Relaxed surfaces of ScHfSb (P4/nmm)

Miller indices refer to the conventional cell with roughly a = 4.1 Å, c = 7.8 Å. A slab's termination, or an adsorbate's site, needn't be the most stable one. Unless it was free, the lattice is the bulk crystal's, which may come from another functional.

A (001) slab (4 Hf, 4 Sb and 4 Sc atoms), relaxed in r2SCAN:
12
Lattice="4.199 0 0 0 4.199 0 0 0 28.0706" pbc="T T F"
Sc 1.05 1.05 7.745
Sb 3.149 3.149 7.888
Hf 3.149 1.05 10.108
Hf 1.05 3.149 10.108
Sb 1.05 1.05 12.31
Sc 3.149 3.149 12.832
Sc 1.05 1.05 15.239
Sb 3.149 3.149 15.761
Hf 3.149 1.05 17.963
Hf 1.05 3.149 17.963
Sb 1.05 1.05 20.183
Sc 3.149 3.149 20.326
